Relaxed structures: Cmcm TaB(010) on F-43m AlP(110)

6 cells of TaB(010) on 3 of AlP(110), with [100] along [1-1-2]; the film is strained by +2.2% and +0.1% in the plane and −0.4% along its normal. The learned potential PET-MAD placed the film on the substrate, for up to three pairs of terminations. DFT then relaxed up to 6 Å on each side of the interface, with the rest of the substrate held and the rest of the film rigid, and the same atoms of each slab alone.

The interface (30 Al, 36 B, 30 P and 36 Ta atoms), relaxed in r2SCAN+rVV10:
132
Lattice="3.8633 5.4636 0 -7.7267 5.4636 0 0 0 44.8" pbc="T T F"
P -0.005 1.223 7.07
P -3.868 6.686 7.07
P -0.005 6.686 7.07
Al -1.936 2.326 7.678
Al -5.799 7.79 7.678
Al -1.936 7.79 7.678
Al -0.001 0.003 9.092
Al -3.864 5.466 9.092
Al -0.001 5.466 9.092
P -5.797 4.099 9.187
P -1.934 4.099 9.187
P 1.93 4.099 9.187
P 0 1.342 11.085
Al -1.93 2.717 11.124
P -3.863 6.806 11.085
P 0 6.806 11.085
Al -5.794 8.181 11.124
Al -1.93 8.181 11.124
Al 0 0 13.032
P -5.795 4.098 13.032
P -1.932 4.098 13.032
P 1.932 4.098 13.032
Al -3.863 5.464 13.032
Al 0 5.464 13.032
P 0 1.366 14.964
Al -1.932 2.732 14.964
Al 1.932 2.732 14.964
P -3.863 6.83 14.964
P 0 6.83 14.964
Al -1.932 8.195 14.964
Al 0 0 16.895
P -5.795 4.098 16.895
P -1.932 4.098 16.895
P 1.932 4.098 16.895
Al -3.863 5.464 16.895
Al 0 5.464 16.895
P 0 1.366 18.827
Al -1.932 2.732 18.827
Al 1.932 2.732 18.827
P -3.863 6.83 18.827
P 0 6.83 18.827
Al -1.932 8.195 18.827
P -5.811 4.127 20.744
Al -3.845 5.443 20.735
Al 3.791 5.411 20.717
P 1.87 4.04 20.778
P -1.902 4.12 20.781
Al 0.011 5.5 20.799
P -3.807 6.827 22.62
Al -5.884 7.962 22.585
P -0.148 1.231 22.663
P 0.017 6.946 22.713
Al -1.933 8.283 22.704
Al -1.892 2.849 22.784
P 1.95 3.456 24.683
P -5.612 4.155 24.691
Al 3.201 5.451 24.651
Al -4.191 6.038 24.818
Al 0.273 6.582 25.029
P -1.716 3.744 25.142
Ta -3.992 3.421 26.622
Ta 0.48 4.267 26.62
Ta -1.397 1.652 26.705
Ta -6.548 5.23 26.704
Ta -2.036 6.067 26.657
Ta -4.641 7.979 26.692
B 0.835 2.031 27.504
B 2.788 4.784 27.495
B -4.317 5.675 27.482
B 0.209 6.59 27.463
B -2.404 8.38 27.493
B -1.73 3.872 27.587
B 1.488 5.681 28.435
B -1.093 7.501 28.431
B -0.438 2.966 28.492
B -3.025 4.769 28.457
B -5.593 6.597 28.475
B -3.665 9.327 28.471
Ta -0.126 0.671 29.217
Ta -2.712 2.489 29.205
Ta 1.815 3.414 29.214
Ta -5.275 4.315 29.206
Ta -0.756 5.246 29.212
Ta -3.349 7.028 29.202
Ta -0.452 2.954 31.038
Ta -3.022 4.769 31.038
Ta 1.483 5.681 31.037
Ta -5.6 6.59 31.033
Ta -1.089 7.499 31.033
Ta -3.667 9.32 31.034
B -0.126 0.672 31.757
B -2.701 2.493 31.757
B 1.806 3.404 31.757
B -5.277 4.314 31.757
B -0.77 5.225 31.757
B -3.345 7.046 31.757
B -1.414 1.583 32.803
B -3.99 3.405 32.803
B 0.518 4.315 32.803
B -6.565 5.226 32.803
B -2.058 6.137 32.803
B -4.633 7.958 32.803
Ta 0.84 2.039 33.517
Ta -1.735 3.861 33.517
Ta 2.772 4.771 33.517
Ta -4.311 5.682 33.517
Ta 0.196 6.592 33.517
Ta -2.379 8.414 33.517
Ta -1.413 1.583 35.325
Ta -3.988 3.404 35.325
Ta 0.519 4.314 35.325
Ta -6.564 5.225 35.325
Ta -2.057 6.136 35.325
Ta -4.632 7.957 35.325
B 0.839 2.039 36.072
B -1.736 3.86 36.072
B 2.771 4.771 36.072
B -4.312 5.681 36.072
B 0.195 6.592 36.072
B -2.38 8.413 36.072
B -0.45 2.95 37.068
B -3.025 4.771 37.068
B 1.482 5.682 37.068
B -5.601 6.592 37.068
B -1.094 7.503 37.068
B -3.669 9.324 37.068
Ta -0.126 0.674 37.788
Ta -2.701 2.496 37.788
Ta 1.806 3.406 37.788
Ta -5.277 4.317 37.788
Ta -0.77 5.227 37.788
Ta -3.345 7.049 37.788

The strained slab of Cmcm TaB(010) alone (36 B and 36 Ta atoms), relaxed in r2SCAN+rVV10:
72
Lattice="3.8633 5.4636 0 -7.7267 5.4636 0 0 0 25.6" pbc="T T F"
Ta -1.444 1.551 7.288
Ta -4.02 3.373 7.288
Ta 0.488 4.282 7.288
Ta -6.595 5.194 7.287
Ta -2.088 6.104 7.288
Ta -4.665 7.926 7.287
B 0.809 2.006 7.962
B -1.766 3.828 7.962
B 2.741 4.738 7.962
B -4.342 5.649 7.962
B 0.166 6.559 7.961
B -2.41 8.381 7.961
B -0.478 2.917 8.994
B -3.054 4.738 8.994
B 1.453 5.649 8.993
B -5.63 6.559 8.994
B -1.122 7.47 8.994
B -3.698 9.291 8.993
Ta -0.157 0.64 9.717
Ta -2.732 2.462 9.716
Ta 1.775 3.372 9.717
Ta -5.308 4.283 9.717
Ta -0.8 5.193 9.716
Ta -3.376 7.015 9.716
Ta -0.478 2.917 11.568
Ta -3.054 4.738 11.568
Ta 1.453 5.649 11.568
Ta -5.629 6.559 11.568
Ta -1.122 7.47 11.568
Ta -3.698 9.291 11.568
B -0.156 0.64 12.28
B -2.732 2.461 12.28
B 1.775 3.372 12.28
B -5.308 4.282 12.28
B -0.8 5.193 12.28
B -3.376 7.014 12.28
B -1.445 1.552 13.326
B -4.02 3.373 13.326
B 0.487 4.283 13.326
B -6.596 5.194 13.326
B -2.089 6.104 13.326
B -4.664 7.926 13.326
Ta 0.81 2.007 14.04
Ta -1.766 3.829 14.04
Ta 2.741 4.739 14.04
Ta -4.342 5.65 14.04
Ta 0.166 6.56 14.04
Ta -2.41 8.382 14.04
Ta -1.443 1.551 15.848
Ta -4.019 3.372 15.848
Ta 0.488 4.282 15.848
Ta -6.595 5.193 15.848
Ta -2.087 6.104 15.848
Ta -4.663 7.925 15.848
B 0.809 2.007 16.595
B -1.767 3.828 16.595
B 2.74 4.739 16.595
B -4.343 5.649 16.595
B 0.165 6.56 16.595
B -2.411 8.381 16.595
B -0.48 2.918 17.591
B -3.056 4.739 17.591
B 1.451 5.65 17.591
B -5.632 6.56 17.591
B -1.124 7.471 17.591
B -3.7 9.292 17.591
Ta -0.157 0.642 18.311
Ta -2.732 2.464 18.311
Ta 1.775 3.374 18.311
Ta -5.308 4.285 18.311
Ta -0.8 5.195 18.311
Ta -3.376 7.017 18.311

The interface (30 Al, 36 B, 30 P and 36 Ta atoms), relaxed in r2SCAN+rVV10:
132
Lattice="3.8633 5.4636 0 -7.7267 5.4636 0 0 0 44.8" pbc="T T F"
P -0.005 1.223 7.05
P -3.868 6.686 7.05
P -0.005 6.686 7.05
Al -1.936 2.326 7.658
Al -5.799 7.79 7.658
Al -1.936 7.79 7.658
Al -0.001 0.003 9.072
Al -3.864 5.466 9.072
Al -0.001 5.466 9.072
P -5.797 4.099 9.167
P -1.934 4.099 9.167
P 1.93 4.099 9.167
P 0 1.342 11.066
Al -1.93 2.717 11.104
P -3.863 6.806 11.066
P 0 6.806 11.066
Al -5.794 8.181 11.104
Al -1.93 8.181 11.104
Al 0 0 13.012
P -5.795 4.098 13.012
P -1.932 4.098 13.012
P 1.932 4.098 13.012
Al -3.863 5.464 13.012
Al 0 5.464 13.012
P 0 1.366 14.944
Al -1.932 2.732 14.944
Al 1.932 2.732 14.944
P -3.863 6.83 14.944
P 0 6.83 14.944
Al -1.932 8.195 14.944
Al 0 0 16.876
P -5.795 4.098 16.876
P -1.932 4.098 16.876
P 1.932 4.098 16.876
Al -3.863 5.464 16.876
Al 0 5.464 16.876
P 0 1.366 18.807
Al -1.932 2.732 18.807
Al 1.932 2.732 18.807
P -3.863 6.83 18.807
P 0 6.83 18.807
Al -1.932 8.195 18.807
P 1.896 4.095 20.684
Al -3.863 5.377 20.698
Al 3.807 5.453 20.739
P -1.86 4.138 20.769
Al 0.039 5.553 20.782
P -1.98 9.547 20.78
Al -5.812 8.007 22.442
P -3.864 6.71 22.613
P 0.065 7.065 22.648
P -0.054 1.292 22.704
Al -2.014 8.179 22.73
Al -1.807 2.906 22.79
P 1.733 3.841 24.254
Al 0.48 5.744 24.512
Al 3.313 5.385 24.623
Al -4.232 6.112 24.833
P -1.516 4.237 25.004
P -2.135 8.862 25.036
B -2.829 5.146 26.248
B -0.926 7.886 26.347
B -3.43 9.746 26.294
B -0.321 3.333 26.394
B 1.691 6.091 26.357
B -5.433 6.976 26.41
Ta 1.954 3.753 26.818
Ta -2.547 2.859 26.942
Ta -5.072 4.714 26.93
Ta -3.154 7.462 26.925
Ta 0.073 1.095 26.962
Ta -0.594 5.64 26.96
Ta -2.845 5.159 28.726
Ta 1.667 6.075 28.74
Ta -3.489 9.729 28.718
Ta -0.273 3.359 28.753
Ta -5.416 7.001 28.764
Ta -0.91 7.908 28.756
B 0.053 1.07 29.446
B -2.522 2.891 29.44
B 1.986 3.807 29.441
B -5.098 4.723 29.447
B -3.167 7.443 29.441
B -0.584 5.63 29.456
B -1.238 1.983 30.532
B -3.807 3.811 30.528
B 0.703 4.715 30.532
B -6.387 5.619 30.531
B -1.881 6.532 30.532
B -4.452 8.37 30.53
Ta -2.203 8.813 31.249
Ta 1.018 2.44 31.257
Ta -1.553 4.262 31.256
Ta 2.952 5.169 31.26
Ta -4.13 6.085 31.255
Ta 0.376 6.994 31.256
Ta -1.234 1.986 33.047
Ta -3.81 3.808 33.047
Ta 0.697 4.718 33.047
Ta -6.386 5.629 33.047
Ta -1.878 6.539 33.047
Ta -4.454 8.361 33.047
B 1.019 2.441 33.758
B -1.556 4.262 33.758
B 2.951 5.173 33.758
B -4.132 6.083 33.758
B 0.375 6.994 33.758
B -2.2 8.815 33.758
B -0.269 3.352 34.842
B -2.844 5.173 34.842
B 1.663 6.083 34.842
B -5.42 6.994 34.842
B -0.912 7.905 34.842
B -3.488 9.726 34.842
Ta 0.055 1.074 35.506
Ta -2.52 2.896 35.506
Ta 1.987 3.806 35.506
Ta -5.096 4.717 35.506
Ta -0.589 5.627 35.506
Ta -3.164 7.448 35.506
Ta -0.266 3.351 37.414
Ta -2.842 5.172 37.414
Ta 1.665 6.083 37.414
Ta -5.418 6.993 37.414
Ta -0.91 7.904 37.414
Ta -3.486 9.725 37.414
B 0.056 1.075 37.778
B -2.52 2.896 37.778
B 1.987 3.807 37.778
B -5.095 4.717 37.778
B -0.588 5.628 37.778
B -3.164 7.449 37.778

The strained slab of Cmcm TaB(010) alone (36 B and 36 Ta atoms), relaxed in r2SCAN+rVV10:
72
Lattice="3.8633 5.4636 0 -7.7267 5.4636 0 0 0 25.6" pbc="T T F"
B -0.276 3.359 7.087
B -2.851 5.18 7.087
B 1.656 6.091 7.087
B -5.427 7.001 7.087
B -0.92 7.912 7.087
B -3.495 9.733 7.087
Ta 0.046 1.082 7.516
Ta -2.529 2.904 7.516
Ta 1.978 3.814 7.516
Ta -5.105 4.725 7.516
Ta -0.598 5.635 7.516
Ta -3.173 7.457 7.516
Ta -0.276 3.359 9.423
Ta -2.851 5.18 9.423
Ta 1.656 6.091 9.423
Ta -5.427 7.001 9.423
Ta -0.92 7.912 9.423
Ta -3.495 9.733 9.423
B 0.046 1.083 10.075
B -2.529 2.904 10.075
B 1.978 3.814 10.075
B -5.105 4.725 10.075
B -0.598 5.636 10.075
B -3.173 7.457 10.075
B -1.242 1.993 11.189
B -3.817 3.814 11.189
B 0.69 4.725 11.189
B -6.393 5.636 11.189
B -1.886 6.546 11.189
B -4.461 8.367 11.189
Ta 1.012 2.448 11.906
Ta -1.564 4.27 11.906
Ta 2.944 5.18 11.906
Ta -4.139 6.091 11.906
Ta 0.368 7.001 11.906
Ta -2.207 8.823 11.906
Ta -1.242 1.993 13.703
Ta -3.817 3.814 13.703
Ta 0.69 4.725 13.703
Ta -6.393 5.636 13.703
Ta -1.886 6.546 13.703
Ta -4.461 8.367 13.703
B 1.012 2.448 14.414
B -1.563 4.269 14.414
B 2.944 5.18 14.414
B -4.139 6.09 14.414
B 0.368 7.001 14.414
B -2.207 8.822 14.414
B -0.276 3.359 15.498
B -2.851 5.18 15.498
B 1.656 6.09 15.498
B -5.427 7.001 15.498
B -0.919 7.912 15.498
B -3.495 9.733 15.498
Ta 0.048 1.081 16.162
Ta -2.527 2.902 16.162
Ta 1.98 3.813 16.162
Ta -5.103 4.724 16.162
Ta -0.596 5.634 16.162
Ta -3.171 7.455 16.162
Ta -0.274 3.358 18.07
Ta -2.849 5.179 18.07
Ta 1.658 6.09 18.07
Ta -5.425 7 18.07
Ta -0.917 7.911 18.07
Ta -3.493 9.732 18.07
B 0.049 1.082 18.434
B -2.527 2.903 18.434
B 1.98 3.813 18.434
B -5.103 4.724 18.434
B -0.595 5.635 18.434
B -3.171 7.456 18.434
